Relaxed structures: Zr2V3Ir

The amount of Hf in Zr2V3Ir was varied, by putting it in place of one Zr atom in cells of 36 and 12 atoms. In each cell the atoms and the lattice relaxed.

Zr2V3Ir (P63/mmc), relaxed in TM (VASP):
{"group": "P6_3/mmc", "cell": {"a": 5.174, "c": 8.484}, "sites": [["Ir", "2a", 0, 0, 0], ["V", "6h", 0.1702, 0.3403, 0.75], ["Zr", "4f", "1/3", "2/3", 0.0591]]}

Zr2V3Ir (P63/mmc), relaxed in HSE06 (our DFT code):
{"group": "P6_3/mmc", "cell": {"a": 5.175, "c": 8.428}, "sites": [["Ir", "2a", 0, 0, 0], ["V", "6h", 0.1704, 0.3407, 0.75], ["Zr", "4f", "1/3", "2/3", 0.0591]]}

Hf substituting for Zr in Zr2V3Ir (P63/mmc), 8.33% Hf, relaxed in r2SCAN (our DFT code):
{"group": "P31m", "cell": {"a": 8.985, "c": 8.481}, "sites": [["Hf", "1a", 0, 0, 0.0601], ["Ir", "3c", 0, 0.6668, 0.4999], ["Ir", "3c", 0, 0.6678, 0], ["V", "3c", 0, 0.497, 0.2497], ["V", "3c", 0, 0.837, 0.7509], ["V", "6d", 0.1628, 0.3326, 0.2497], ["V", "6d", 0.17, 0.6668, 0.7499], ["Zr", "1a", 0, 0, 0.4403], ["Zr", "2b", "1/3", "2/3", 0.0591], ["Zr", "2b", "1/3", "2/3", 0.4407], ["Zr", "3c", 0, 0.3333, 0.9412], ["Zr", "3c", 0, 0.3333, 0.5592]]}

Hf substituting for Zr in Zr2V3Ir (P63/mmc), 8.33% Hf, relaxed in PBEsol (our DFT code):
{"group": "P31m", "cell": {"a": 8.889, "c": 8.45}, "sites": [["Hf", "1a", 0, 0, 0.9403], ["Ir", "3c", 0, 0.6667, 0.5001], ["Ir", "3c", 0, 0.6678, 0], ["V", "3c", 0, 0.4968, 0.7502], ["V", "3c", 0, 0.8372, 0.2494], ["V", "6d", 0.1626, 0.3327, 0.7503], ["V", "6d", 0.1702, 0.6668, 0.25], ["Zr", "1a", 0, 0, 0.5595], ["Zr", "2b", "1/3", "2/3", 0.5589], ["Zr", "2b", "1/3", "2/3", 0.9411], ["Zr", "3c", 0, 0.3333, 0.4411], ["Zr", "3c", 0, 0.3334, 0.0586]]}

Hf substituting for Zr in Zr2V3Ir (P63/mmc), 8.33% Hf, relaxed in HSE06 (our DFT code):
{"group": "P31m", "cell": {"a": 8.947, "c": 8.449}, "sites": [["Hf", "1a", 0, 0, 0.9399], ["Ir", "3c", 0, 0.3324, 0], ["Ir", "3c", 0, 0.3333, 0.5001], ["V", "3c", 0, 0.1628, 0.2493], ["V", "3c", 0, 0.5034, 0.7502], ["V", "6d", 0.1627, 0.8299, 0.7502], ["V", "6d", 0.1703, 0.5035, 0.2501], ["Zr", "1a", 0, 0, 0.5597], ["Zr", "2b", "1/3", "2/3", 0.5593], ["Zr", "2b", "1/3", "2/3", 0.9408], ["Zr", "3c", 0, 0.6666, 0.059], ["Zr", "3c", 0, 0.6667, 0.4408]]}

Hf substituting for Zr in Zr2V3Ir (P63/mmc), 25% Hf, relaxed in r2SCAN (our DFT code):
12
Lattice="5.1797 0 0 -2.5899 4.4858 0 0 0 8.4741" pbc="T T T"
Ir 0 0 0
Hf 0 2.991 0.508
V 1.322 0.763 2.111
V 3.858 0.763 2.111
V 2.59 2.959 2.111
Zr 0 2.991 3.73
Ir 0 0 4.234
Zr 2.59 1.495 4.738
V 0 1.528 6.361
V -1.267 3.722 6.361
V 1.267 3.722 6.361
Zr 2.59 1.495 7.981

Hf substituting for Zr in Zr2V3Ir (P63/mmc), 25% Hf, relaxed in PBEsol (our DFT code):
12
Lattice="5.1247 0 0 -2.5624 4.4381 0 0 0 8.4472" pbc="T T T"
Ir 0 0 -0.001
Hf 0 2.959 0.504
V 1.309 0.756 2.105
V 3.816 0.756 2.105
V 2.562 2.926 2.105
Zr 0 2.959 3.721
Ir 0 0 4.221
Zr 2.562 1.479 4.722
V 0 1.513 6.34
V -1.252 3.682 6.34
V 1.252 3.682 6.34
Zr 2.562 1.479 7.956

Hf substituting for Zr in Zr2V3Ir (P63/mmc), 25% Hf, relaxed in TM (VASP):
12
Lattice="5.159 0 0 -2.5795 4.4678 0 0 0 8.4828" pbc="T T T"
Ir 0 0 0
Hf 0 2.979 0.508
V 1.316 0.76 2.115
V 3.843 0.76 2.115
V 2.579 2.949 2.115
Zr 0 2.979 3.733
Ir 0 0 4.24
Zr 2.579 1.489 4.744
V 0 1.522 6.365
V -1.261 3.707 6.365
V 1.261 3.707 6.365
Zr 2.579 1.489 7.989

Hf substituting for Zr in Zr2V3Ir (P63/mmc), 25% Hf, relaxed in HSE06 (our DFT code):
12
Lattice="5.1604 0 0 -2.5802 4.469 0 0 0 8.4421" pbc="T T T"
Hf 0 2.979 0.507
V 1.32 0.762 2.105
V 3.841 0.762 2.105
V 2.58 2.945 2.105
Zr 0 2.979 3.717
Ir 0 0 4.218
Zr 2.58 1.49 4.721
V 0 1.525 6.335
V -1.26 3.707 6.335
V 1.26 3.707 6.335
Zr 2.58 1.49 7.949
Ir 0 0 8.441
